Relaxed structures: Pm-3m Ba3SnO(100) on P4/mmm TiAlN2(001) [rock salt (100)]

4 cells of Ba3SnO(100) on 13 of TiAlN2(001), with [001] along [320]; the film is strained by −3.1% and −3.1% in the plane and +2.5% along its normal. The learned potential PET-MAD placed the film on the substrate, for up to three pairs of terminations. DFT then relaxed up to 6 Å on each side of the interface, with the rest of the substrate held and the rest of the film rigid, and the same atoms of each slab alone.

The interface (39 Al, 36 Ba, 78 N, 12 O, 12 Sn and 39 Ti atoms), relaxed in r2SCAN+rVV10:
216
Lattice="-8.7701 -5.8468 0 5.8468 -8.7701 0 0 0 40.96" pbc="T T F"
N -1.466 -13.155 6.795
N -4.39 -10.231 6.795
N -1.466 -10.231 6.795
N 1.457 -10.231 6.795
N -7.313 -7.308 6.795
N -4.39 -7.308 6.795
N -1.466 -7.308 6.795
N 1.457 -7.308 6.795
N 4.38 -7.308 6.795
N -4.39 -4.385 6.795
N -1.466 -4.385 6.795
N 1.457 -4.385 6.795
N -1.466 -1.461 6.795
Al -2.924 -14.614 6.882
Al -2.924 -11.691 6.882
Al 0 -11.691 6.882
Al -5.847 -8.768 6.882
Al -2.924 -8.768 6.882
Al 0 -8.768 6.882
Al 2.923 -8.768 6.882
Al -5.847 -5.844 6.882
Al -2.924 -5.844 6.882
Al 0 -5.844 6.882
Al 2.923 -5.844 6.882
Al -2.924 -2.921 6.882
Al 0 -2.921 6.882
Ti -1.462 -13.155 8.954
N -2.924 -11.694 8.96
N -0.001 -11.694 8.96
Ti -4.385 -10.232 8.954
Ti -1.462 -10.232 8.954
Ti 1.461 -10.232 8.954
N -5.847 -8.77 8.96
N -2.924 -8.77 8.96
N -0.001 -8.77 8.96
N 2.923 -8.77 8.96
Ti -7.309 -7.309 8.954
Ti -4.385 -7.309 8.954
Ti -1.462 -7.309 8.954
Ti 1.461 -7.309 8.954
Ti 4.385 -7.309 8.954
N -5.847 -5.847 8.96
N -2.924 -5.847 8.96
N -0.001 -5.847 8.96
N 2.923 -5.847 8.96
Ti -4.386 -4.385 8.954
Ti -1.462 -4.385 8.954
Ti 1.461 -4.385 8.954
N -2.924 -2.924 8.96
N -0.001 -2.924 8.96
Ti -1.462 -1.462 8.954
N -0.001 0 8.96
N -1.462 -13.155 11.038
Al -2.923 -11.694 11.038
Al 0 -11.694 11.038
N -4.385 -10.232 11.038
N -1.462 -10.232 11.038
N 1.462 -10.232 11.038
Al -5.847 -8.77 11.038
Al -2.923 -8.77 11.038
Al 0 -8.77 11.038
Al 2.923 -8.77 11.038
N -7.308 -7.308 11.038
N -4.385 -7.308 11.038
N -1.462 -7.308 11.038
N 1.462 -7.308 11.038
N 4.385 -7.308 11.038
Al -5.847 -5.847 11.038
Al -2.923 -5.847 11.038
Al 0 -5.847 11.038
Al 2.923 -5.847 11.038
N -4.385 -4.385 11.038
N -1.462 -4.385 11.038
N 1.462 -4.385 11.038
Al -2.923 -2.923 11.038
Al 0 -2.923 11.038
N -1.462 -1.462 11.038
Al 0 0 11.038
Ti -1.465 -13.155 13.137
N -2.924 -11.692 13.108
N 0 -11.692 13.109
Ti -4.383 -10.227 13.139
Ti -1.462 -10.23 13.129
Ti 1.464 -10.234 13.14
N -5.849 -8.769 13.112
N -2.922 -8.768 13.11
N 0.001 -8.77 13.111
N 2.924 -8.766 13.118
Ti -7.301 -7.308 13.142
Ti -4.388 -7.31 13.144
Ti -1.457 -7.308 13.142
Ti 1.459 -7.304 13.144
Ti 4.388 -7.311 13.142
N -5.843 -5.845 13.118
N -2.925 -5.846 13.121
N 0.001 -5.843 13.111
N 2.924 -5.848 13.121
Ti -4.38 -4.381 13.141
Ti -1.466 -4.385 13.142
Ti 1.462 -4.39 13.141
N -2.92 -2.924 13.111
N 0.001 -2.922 13.125
Ti -1.462 -1.455 13.142
N 0 -0.002 13.112
N -1.473 -13.156 15.195
Al -2.904 -11.675 15.239
Al -0.01 -11.671 15.234
N -4.384 -10.217 15.202
N -1.463 -10.23 15.174
N 1.472 -10.242 15.201
Al -2.904 -8.791 15.242
Al -0.023 -8.781 15.237
Al 2.943 -8.752 15.237
N -7.299 -7.297 15.224
N -4.389 -7.323 15.221
N -1.446 -7.3 15.208
N 1.447 -7.305 15.222
N 4.4 -7.311 15.22
Al -5.829 -5.857 15.23
Al 2.907 -5.86 15.225
Al -2.935 -5.825 15.227
N -4.382 -4.369 15.218
N -1.463 -4.391 15.227
N 1.47 -4.39 15.225
Al 0.006 -2.926 15.198
N -1.47 -1.454 15.225
Al -5.855 -8.756 15.267
Al 5.83 -8.773 15.26
Al 0.018 -5.838 15.274
Al -2.919 -2.94 15.268
N 0.005 -2.922 17.098
Ti -1.439 -13.13 17.198
N -2.91 -11.682 17.246
N -0.008 -11.685 17.223
Ti -4.366 -10.261 17.217
Ti 1.433 -10.21 17.215
N -2.915 -8.778 17.245
N -0.005 -8.78 17.224
N 2.929 -8.789 17.222
Ti -1.484 -7.332 17.235
N -5.865 -5.842 17.21
N -2.907 -5.838 17.184
N 2.921 -5.828 17.179
N -2.91 -14.591 17.336
N -5.821 -8.775 17.349
Ti -7.309 -7.338 17.391
Ti 1.519 -7.298 17.415
Ti 4.337 -7.308 17.446
Ti -4.389 -7.241 17.389
N -0.008 -5.863 17.371
Ti -1.459 -4.353 17.387
Ti 1.433 -4.372 17.412
N -2.938 -2.907 17.352
Ti -1.415 -1.462 17.373
Ti -4.374 -4.427 17.456
Ti -1.453 -10.224 17.707
Sn 0.123 -2.805 20.095
Ba -2.172 -13.805 20.226
Ba 2.363 -10.962 20.242
Ba -5.032 -9.243 20.239
Sn 3.043 -7.178 20.275
Ba -0.483 -6.395 20.261
Sn -4.254 -5.71 20.287
Sn -1.333 -10.105 20.478
O -2.102 -13.766 22.993
Ba 0.007 -12.133 23.048
Ba -3.709 -11.658 22.982
O 2.341 -10.869 23.017
O -4.995 -9.319 23.014
Ba 1.053 -8.535 22.993
Ba -2.665 -8.056 23.038
O -0.555 -6.426 23.037
Ba 4.623 -9.558 23.058
Ba -6.262 -7.022 23.067
Ba 1.496 -4.788 23.058
Ba -2.236 -4.394 23.059
Ba -2.057 -13.749 25.81
Ba 2.328 -10.826 25.81
Sn -1.323 -10.095 25.811
Ba -4.981 -9.364 25.81
Sn 3.062 -7.171 25.811
Ba -0.596 -6.441 25.81
Sn -4.246 -5.709 25.811
Sn 0.139 -2.786 25.811
O -2.057 -13.749 28.599
Ba 0.137 -12.29 28.597
Ba -3.518 -11.557 28.597
O 2.328 -10.826 28.599
O -4.98 -9.364 28.599
Ba 4.522 -9.367 28.597
Ba 0.867 -8.633 28.597
Ba -2.786 -7.905 28.597
Ba -6.442 -7.172 28.597
O -0.595 -6.441 28.599
Ba 1.599 -4.981 28.597
Ba -2.057 -4.248 28.597
Ba -2.063 -13.755 31.371
Ba 2.322 -10.831 31.371
Ba -4.987 -9.37 31.371
Ba -0.602 -6.446 31.371
Sn -1.325 -10.098 31.539
Sn 3.06 -7.174 31.539
Sn -4.249 -5.713 31.539
Sn 0.136 -2.789 31.539
O -2.057 -13.757 33.95
O 2.328 -10.833 33.95
O -4.98 -9.371 33.95
O -0.595 -6.448 33.95
Ba 0.132 -12.299 34.182
Ba -3.521 -11.563 34.177
Ba 4.517 -9.376 34.182
Ba 0.864 -8.64 34.177
Ba -2.791 -7.914 34.182
Ba -6.444 -7.178 34.177
Ba 1.594 -4.991 34.182
Ba -2.059 -4.255 34.177

The strained slab of Pm-3m Ba3SnO(100) alone (36 Ba, 12 O and 12 Sn atoms), relaxed in r2SCAN+rVV10:
60
Lattice="-8.7701 -5.8468 0 5.8468 -8.7701 0 0 0 28" pbc="T T F"
Ba -2.041 -13.726 6.967
Ba 2.344 -10.803 6.977
Ba -4.964 -9.341 6.978
Ba -0.579 -6.418 6.978
Sn -1.31 -10.073 7.518
Sn 3.076 -7.149 7.518
Sn -4.234 -5.687 7.518
Sn 0.152 -2.762 7.518
O -2.04 -13.726 9.966
Ba 0.152 -12.265 9.959
Ba -3.501 -11.534 9.959
O 2.345 -10.803 9.955
O -4.964 -9.341 9.954
Ba 4.538 -9.341 9.959
Ba 0.883 -8.611 9.959
Ba -2.771 -7.879 9.96
Ba -6.426 -7.148 9.959
O -0.579 -6.418 9.952
Ba 1.614 -4.956 9.959
Ba -2.04 -4.225 9.959
Ba -2.042 -13.725 12.762
Ba 2.344 -10.801 12.762
Sn -1.307 -10.07 12.762
Ba -4.965 -9.34 12.762
Sn 3.078 -7.147 12.762
Ba -0.58 -6.416 12.762
Sn -4.23 -5.685 12.762
Sn 0.155 -2.762 12.762
Ba 0.153 -12.266 15.549
Ba -3.503 -11.533 15.549
Ba 4.538 -9.342 15.549
Ba 0.883 -8.609 15.549
Ba -2.771 -7.881 15.549
Ba -6.426 -7.147 15.549
Ba 1.615 -4.957 15.549
Ba -2.041 -4.224 15.549
O -2.041 -13.725 15.55
O 2.344 -10.802 15.55
O -4.964 -9.34 15.55
O -0.579 -6.417 15.55
Ba -2.048 -13.731 18.322
Ba 2.337 -10.807 18.322
Ba -4.971 -9.345 18.322
Ba -0.586 -6.422 18.322
Sn -1.309 -10.074 18.49
Sn 3.076 -7.15 18.49
Sn -4.233 -5.689 18.49
Sn 0.152 -2.765 18.49
O -2.041 -13.732 20.902
O 2.344 -10.809 20.902
O -4.964 -9.347 20.902
O -0.579 -6.424 20.902
Ba 0.148 -12.275 21.133
Ba -3.505 -11.539 21.129
Ba 4.533 -9.351 21.133
Ba 0.88 -8.616 21.129
Ba -2.775 -7.89 21.133
Ba -6.428 -7.154 21.129
Ba 1.61 -4.966 21.133
Ba -2.043 -4.231 21.129

The interface (39 Al, 36 Ba, 78 N, 12 O, 12 Sn and 39 Ti atoms), relaxed in r2SCAN+rVV10:
216
Lattice="-8.7701 -5.8468 0 5.8468 -8.7701 0 0 0 40.96" pbc="T T F"
N -2.928 -11.694 6.818
N -0.005 -11.694 6.818
N -5.852 -8.771 6.818
N -2.929 -8.771 6.818
N -0.005 -8.771 6.818
N 2.918 -8.771 6.818
N 5.842 -8.771 6.818
N -5.852 -5.847 6.818
N -2.928 -5.847 6.818
N -0.005 -5.847 6.818
N 2.918 -5.847 6.818
N -2.928 -2.924 6.818
N -0.005 -2.924 6.818
Ti -1.467 -13.156 6.868
Ti -4.39 -10.233 6.868
Ti -1.467 -10.233 6.868
Ti 1.457 -10.233 6.868
Ti -7.313 -7.31 6.868
Ti -4.39 -7.31 6.868
Ti -1.467 -7.31 6.868
Ti 1.457 -7.31 6.868
Ti 4.38 -7.31 6.868
Ti -4.39 -4.386 6.868
Ti -1.467 -4.386 6.868
Ti 1.457 -4.386 6.868
Ti -1.467 -1.463 6.868
N -1.463 -13.155 8.875
Al -2.923 -11.693 8.875
Al 0 -11.693 8.875
N -4.386 -10.232 8.875
N -1.463 -10.232 8.875
N 1.461 -10.232 8.875
Al -5.846 -8.77 8.875
Al -2.923 -8.77 8.875
Al 0 -8.77 8.875
Al 2.924 -8.77 8.875
N -7.31 -7.308 8.875
N -4.386 -7.308 8.875
N -1.463 -7.308 8.875
N 1.461 -7.308 8.875
N 4.384 -7.308 8.875
Al -5.846 -5.847 8.875
Al -2.923 -5.847 8.875
Al 0 -5.847 8.875
Al 2.924 -5.847 8.875
N -4.386 -4.385 8.875
N -1.463 -4.385 8.875
N 1.461 -4.385 8.875
Al -2.923 -2.923 8.875
Al 0 -2.923 8.875
N -1.463 -1.462 8.875
Al 0 0 8.875
Ti -1.462 -13.155 10.955
N -2.923 -11.694 10.955
N 0 -11.694 10.955
Ti -4.385 -10.232 10.955
Ti -1.462 -10.232 10.955
Ti 1.462 -10.232 10.955
N -5.847 -8.77 10.955
N -2.923 -8.77 10.955
N 0 -8.77 10.955
N 2.923 -8.77 10.955
Ti -7.308 -7.308 10.955
Ti -4.385 -7.308 10.955
Ti -1.462 -7.308 10.955
Ti 1.462 -7.308 10.955
Ti 4.385 -7.308 10.955
N -5.847 -5.847 10.955
N -2.923 -5.847 10.955
N 0 -5.847 10.955
N 2.923 -5.847 10.955
Ti -4.385 -4.385 10.955
Ti -1.462 -4.385 10.955
Ti 1.462 -4.385 10.955
N -2.923 -2.923 10.955
N 0 -2.923 10.955
Ti -1.462 -1.462 10.955
N 0 0 10.955
N -1.454 -13.144 13.038
N -4.378 -10.248 13.033
N 1.454 -10.219 13.043
Al -2.922 -8.765 13.048
N -7.305 -7.313 13.04
N -4.382 -7.292 13.043
N -1.462 -7.314 13.034
N 1.475 -7.322 13.044
Al -0.003 -5.843 13.046
N -4.391 -4.396 13.045
N -1.459 -4.382 13.032
N 1.463 -4.379 13.036
Al -2.912 -2.922 13.044
N -1.456 -1.46 13.034
Al 0.004 -0.009 13.044
Al -2.925 -11.691 13.072
Al -0.005 -11.696 13.085
N -1.453 -10.237 13.052
Al -5.85 -8.768 13.062
Al 0.004 -8.776 13.07
Al 2.926 -8.764 13.072
N 4.379 -7.302 13.051
Al -5.837 -5.852 13.084
Al -2.926 -5.85 13.065
Al 2.933 -5.844 13.084
Al 0.007 -2.921 13.054
N -8.759 -5.861 15.025
N 0.005 -5.841 15.016
N -2.913 -2.922 15.019
N 0.007 -11.7 15.138
N -5.85 -8.77 15.053
N -2.922 -8.76 15.05
N -2.922 -5.841 15.136
N 2.922 -5.842 15.132
Ti -1.505 -13.2 15.19
N -2.924 -11.693 15.162
Ti 1.519 -10.265 15.187
Ti -4.361 -10.173 15.203
Ti -1.497 -10.195 15.194
N 0.012 -8.774 15.157
N 2.926 -8.765 15.162
Ti -4.378 -7.366 15.212
Ti 4.434 -7.353 15.195
Ti -7.311 -7.3 15.208
Ti -1.462 -7.31 15.189
Ti 1.41 -7.269 15.18
N -5.836 -5.85 15.158
Ti -4.336 -4.355 15.184
Ti -1.449 -4.378 15.179
Ti 1.446 -4.381 15.185
N 0.01 -2.928 15.152
Ti -1.444 -1.462 15.196
Al -2.869 -5.816 17.091
Al 2.884 -5.816 17.129
Al -0.012 -2.944 17.101
N -1.444 -13.134 17.202
Al -2.924 -11.7 17.245
Al 0.048 -11.727 17.161
N -4.388 -10.272 17.206
Al 2.936 -8.804 17.18
Al 0.019 -8.72 17.167
N 1.426 -10.206 17.26
N -7.295 -7.359 17.339
N -1.483 -7.328 17.295
N 1.515 -7.329 17.276
N 4.35 -7.278 17.346
N -4.349 -7.233 17.304
Al -5.854 -5.851 17.266
N -4.393 -4.417 17.315
N -1.464 -4.374 17.344
N 1.457 -4.37 17.337
N -1.408 -1.447 17.32
N -1.433 -10.254 17.357
Al -5.81 -8.823 17.71
Al -2.995 -8.727 17.715
Al -8.658 -5.846 17.831
Al -0.032 -5.878 17.93
Al -2.858 -2.837 17.916
Ba -0.819 -10.14 20.193
Ba 3.509 -7.237 20.185
Ba -3.762 -5.688 20.175
Sn -4.477 -9.27 20.317
Ba 0.556 -2.855 20.251
Sn -7.569 -5.108 20.436
Sn -0.083 -6.431 20.632
Sn -3.067 -2.171 20.609
Ba -3.074 -11.603 23.005
O -0.898 -10.14 23.021
Ba 1.323 -8.686 23.031
Ba -2.33 -7.923 23.025
O -3.813 -5.738 23.045
Ba -5.323 -3.598 23.041
O 0.63 -2.84 23.034
Ba -5.999 -7.185 23.075
O 3.531 -7.221 23.056
Ba 2.117 -4.999 23.077
Ba -1.592 -4.312 23.15
Ba -0.919 -0.682 23.108
Ba -0.874 -10.138 25.839
Sn -4.524 -9.406 25.84
Ba 3.511 -7.214 25.839
Sn -0.139 -6.483 25.84
Ba -3.797 -5.753 25.839
Sn -7.448 -5.021 25.84
Ba 0.588 -2.829 25.839
Sn -3.063 -2.098 25.84
Ba -3.065 -11.602 28.626
O -0.873 -10.138 28.627
Ba 1.32 -8.678 28.626
Ba -2.335 -7.945 28.626
Ba -5.988 -7.217 28.626
O 3.512 -7.215 28.627
O -3.797 -5.753 28.627
Ba 2.05 -5.022 28.626
Ba -1.603 -4.293 28.626
Ba -5.258 -3.56 28.626
O 0.588 -2.829 28.627
Ba -0.873 -0.637 28.626
Ba -0.88 -10.143 31.4
Ba 3.505 -7.22 31.4
Ba -3.803 -5.758 31.4
Ba 0.582 -2.835 31.4
Sn -4.527 -9.41 31.568
Sn -0.142 -6.487 31.568
Sn -7.45 -5.025 31.568
Sn -3.065 -2.102 31.568
O -0.873 -10.145 33.979
O 3.512 -7.222 33.979
O -3.797 -5.76 33.979
O 0.589 -2.837 33.979
Ba -3.069 -11.611 34.211
Ba 1.316 -8.688 34.211
Ba -2.337 -7.952 34.206
Ba -5.993 -7.226 34.211
Ba 2.048 -5.029 34.206
Ba -1.608 -4.303 34.211
Ba -5.261 -3.567 34.206
Ba -0.875 -0.644 34.206

The interface (39 Al, 36 Ba, 78 N, 12 O, 12 Sn and 39 Ti atoms), relaxed in r2SCAN+rVV10:
216
Lattice="-8.7701 -5.8468 0 5.8468 -8.7701 0 0 0 40.96" pbc="T T F"
N -2.928 -11.694 6.643
N -0.005 -11.694 6.643
N -5.852 -8.771 6.643
N -2.929 -8.771 6.643
N -0.005 -8.771 6.643
N 2.918 -8.771 6.643
N 5.842 -8.771 6.643
N -5.852 -5.847 6.643
N -2.928 -5.847 6.643
N -0.005 -5.847 6.643
N 2.918 -5.847 6.643
N -2.928 -2.924 6.643
N -0.005 -2.924 6.643
Ti -1.467 -13.156 6.693
Ti -4.39 -10.233 6.693
Ti -1.467 -10.233 6.693
Ti 1.457 -10.233 6.693
Ti -7.313 -7.31 6.693
Ti -4.39 -7.31 6.693
Ti -1.467 -7.31 6.693
Ti 1.457 -7.31 6.693
Ti 4.38 -7.31 6.693
Ti -4.39 -4.386 6.693
Ti -1.467 -4.386 6.693
Ti 1.457 -4.386 6.693
Ti -1.467 -1.463 6.693
N -1.463 -13.155 8.7
Al -2.923 -11.693 8.7
Al 0 -11.693 8.7
N -4.386 -10.232 8.7
N -1.463 -10.232 8.7
N 1.461 -10.232 8.7
Al -5.846 -8.77 8.7
Al -2.923 -8.77 8.7
Al 0 -8.77 8.7
Al 2.924 -8.77 8.7
N -7.31 -7.308 8.7
N -4.386 -7.308 8.7
N -1.463 -7.308 8.7
N 1.461 -7.308 8.7
N 4.384 -7.308 8.7
Al -5.846 -5.847 8.7
Al -2.923 -5.847 8.7
Al 0 -5.847 8.7
Al 2.924 -5.847 8.7
N -4.386 -4.385 8.7
N -1.463 -4.385 8.7
N 1.461 -4.385 8.7
Al -2.923 -2.923 8.7
Al 0 -2.923 8.7
N -1.463 -1.462 8.7
Al 0 0 8.7
Ti -1.462 -13.155 10.78
N -2.923 -11.694 10.78
N 0 -11.694 10.78
Ti -4.385 -10.232 10.78
Ti -1.462 -10.232 10.78
Ti 1.462 -10.232 10.78
N -5.847 -8.77 10.78
N -2.923 -8.77 10.78
N 0 -8.77 10.78
N 2.923 -8.77 10.78
Ti -7.308 -7.308 10.78
Ti -4.385 -7.308 10.78
Ti -1.462 -7.308 10.78
Ti 1.462 -7.308 10.78
Ti 4.385 -7.308 10.78
N -5.847 -5.847 10.78
N -2.923 -5.847 10.78
N 0 -5.847 10.78
N 2.923 -5.847 10.78
Ti -4.385 -4.385 10.78
Ti -1.462 -4.385 10.78
Ti 1.462 -4.385 10.78
N -2.923 -2.923 10.78
N 0 -2.923 10.78
Ti -1.462 -1.462 10.78
N 0 0 10.78
N -1.462 -13.154 12.844
Al -2.934 -11.687 12.861
Al 0.006 -11.681 12.861
N -4.391 -10.233 12.869
N -1.459 -10.22 12.861
N 1.46 -10.224 12.87
Al -5.852 -8.784 12.88
Al -2.916 -8.757 12.88
Al -0.001 -8.75 12.88
Al 2.909 -8.763 12.88
N -7.31 -7.32 12.858
N -4.378 -7.307 12.868
N -1.466 -7.31 12.881
N 1.463 -7.314 12.882
N 4.373 -7.306 12.86
Al -5.835 -5.852 12.86
Al -2.903 -5.846 12.88
Al 0.001 -5.848 12.885
Al 2.904 -5.848 12.88
N -4.373 -4.386 12.859
N -1.463 -4.38 12.88
N 1.467 -4.384 12.881
Al -2.91 -2.929 12.88
Al 0.001 -2.943 12.879
N -1.461 -1.468 12.868
Al -0.007 -0.01 12.86
Ti -1.461 -13.154 14.897
N -2.925 -11.693 14.916
N 0 -11.691 14.916
Ti -1.465 -10.224 14.943
Ti -7.303 -7.314 14.937
Ti 4.378 -7.313 14.941
N -5.844 -5.846 14.912
N 0.001 -5.847 14.9
Ti -4.378 -4.38 14.94
N 0 -0.002 14.913
Ti -4.396 -10.231 14.959
Ti 1.462 -10.22 14.961
N -5.847 -8.773 14.959
N -2.923 -8.767 14.962
N -0.002 -8.767 15.005
N 2.921 -8.769 14.963
Ti -4.373 -7.309 14.957
Ti -1.429 -7.276 15.031
Ti 1.429 -7.277 15.032
N -2.92 -5.844 14.999
N 2.922 -5.849 15.002
Ti -1.427 -4.417 15.027
Ti 1.431 -4.419 15.028
N -2.92 -2.924 14.96
N 0.003 -2.925 14.997
Ti -1.463 -1.472 14.957
Al -2.907 -11.723 16.904
Al -0.028 -11.71 16.904
Al -8.74 -5.832 16.9
Al -5.862 -5.818 16.898
Al -2.936 -8.795 16.978
Al -0.028 -8.806 17.017
Al 2.951 -8.782 16.981
Al -5.838 -8.74 16.974
Al 2.968 -5.873 17.012
Al -2.961 -5.82 17.008
Al -2.949 -2.914 16.973
Al 0.027 -2.877 17.003
N -1.46 -13.157 17.08
N -1.468 -10.286 17.11
N -7.301 -7.255 17.1
N -4.428 -7.281 17.149
N 4.441 -7.315 17.107
N -4.436 -4.38 17.103
N -1.434 -1.421 17.149
N -4.345 -10.255 17.151
N 1.438 -10.275 17.153
N -1.538 -7.376 17.195
N 1.534 -7.378 17.196
N -1.527 -4.31 17.192
N 1.532 -4.313 17.194
Al 0.01 -5.823 17.737
Ba 0.842 -11.609 20.135
Ba -2.932 -10.844 20.133
Ba 5.05 -8.763 20.135
Ba -5.793 -6.614 20.137
Ba 1.473 -7.873 20.177
Ba -2.058 -7.265 20.174
Ba 2.092 -4.35 20.173
Ba -1.433 -3.737 20.172
O -0.633 -9.465 20.404
O 3.681 -6.457 20.406
O -3.64 -5.148 20.41
O 0.676 -2.143 20.411
Sn -1.441 -13.11 22.777
Sn 2.944 -10.188 22.837
Sn -4.364 -8.726 22.834
Sn 0.021 -5.803 22.94
Ba -0.691 -9.479 22.963
Ba 3.698 -6.512 22.962
Ba -3.656 -5.089 22.963
Ba 0.732 -2.126 22.963
Ba 0.752 -11.649 25.739
Ba -2.901 -10.92 25.74
O -0.71 -9.456 25.741
Ba 5.137 -8.726 25.739
Ba 1.484 -7.997 25.74
Ba -2.172 -7.264 25.739
Ba -5.825 -6.535 25.74
O 3.675 -6.533 25.741
O -3.633 -5.071 25.741
Ba 2.213 -4.34 25.739
Ba -1.44 -3.612 25.74
O 0.752 -2.148 25.741
Sn -1.438 -13.11 28.528
Sn 2.948 -10.187 28.528
Ba -0.711 -9.456 28.527
Sn -4.361 -8.725 28.528
Ba 3.675 -6.533 28.527
Sn 0.024 -5.802 28.528
Ba -3.634 -5.071 28.527
Ba 0.751 -2.148 28.527
Ba 0.752 -11.648 31.326
Ba -2.901 -10.922 31.323
Ba 5.137 -8.725 31.326
Ba 1.484 -7.998 31.323
Ba -2.172 -7.263 31.326
Ba -5.824 -6.537 31.323
Ba 2.213 -4.34 31.326
Ba -1.439 -3.614 31.323
O -0.713 -9.457 31.454
O 3.672 -6.534 31.454
O -3.637 -5.072 31.454
O 0.749 -2.148 31.454
Sn -1.441 -13.113 33.869
Sn 2.944 -10.19 33.869
Sn -4.365 -8.728 33.869
Sn 0.02 -5.805 33.869
Ba -0.716 -9.459 34.352
Ba 3.669 -6.536 34.352
Ba -3.639 -5.074 34.352
Ba 0.746 -2.151 34.352

The strained slab of Pm-3m Ba3SnO(100) alone (36 Ba, 12 O and 12 Sn atoms), relaxed in r2SCAN+rVV10:
60
Lattice="-8.7701 -5.8468 0 5.8468 -8.7701 0 0 0 28" pbc="T T F"
Ba 0.756 -11.642 6.882
Ba -2.898 -10.91 6.872
Ba 5.146 -8.718 6.886
Ba 1.492 -7.99 6.88
Ba -2.163 -7.256 6.881
Ba -5.818 -6.527 6.88
Ba 2.218 -4.334 6.88
Ba -1.436 -3.601 6.871
O -0.704 -9.451 7.125
O 3.682 -6.526 7.125
O -3.625 -5.064 7.124
O 0.758 -2.142 7.125
Sn -1.433 -13.102 9.587
Sn 2.952 -10.178 9.586
Sn -4.357 -8.716 9.586
Sn 0.028 -5.794 9.585
Ba -0.705 -9.448 9.719
Ba 3.682 -6.522 9.719
Ba -3.625 -5.061 9.719
Ba 0.757 -2.142 9.719
Ba 0.759 -11.636 12.491
Ba -2.894 -10.907 12.491
O -0.703 -9.443 12.493
Ba 5.144 -8.712 12.491
Ba 1.491 -7.984 12.491
Ba -2.164 -7.251 12.491
Ba -5.817 -6.522 12.491
O 3.682 -6.52 12.493
O -3.626 -5.058 12.493
Ba 2.221 -4.327 12.491
Ba -1.432 -3.599 12.491
O 0.759 -2.135 12.493
Sn -1.43 -13.097 15.28
Sn 2.955 -10.174 15.28
Ba -0.703 -9.443 15.279
Sn -4.354 -8.712 15.28
Ba 3.682 -6.52 15.279
Sn 0.031 -5.789 15.28
Ba -3.627 -5.058 15.279
Ba 0.758 -2.135 15.279
Ba 0.759 -11.635 18.078
Ba -2.894 -10.909 18.075
Ba 5.144 -8.712 18.078
Ba 1.491 -7.986 18.075
Ba -2.164 -7.25 18.078
Ba -5.817 -6.524 18.075
Ba 2.221 -4.327 18.078
Ba -1.432 -3.6 18.075
O -0.706 -9.444 18.205
O 3.679 -6.521 18.205
O -3.629 -5.059 18.205
O 0.756 -2.135 18.205
Sn -1.434 -13.1 20.621
Sn 2.951 -10.177 20.621
Sn -4.357 -8.715 20.621
Sn 0.028 -5.792 20.621
Ba -0.708 -9.446 21.104
Ba 3.677 -6.523 21.104
Ba -3.632 -5.061 21.104
Ba 0.753 -2.138 21.104
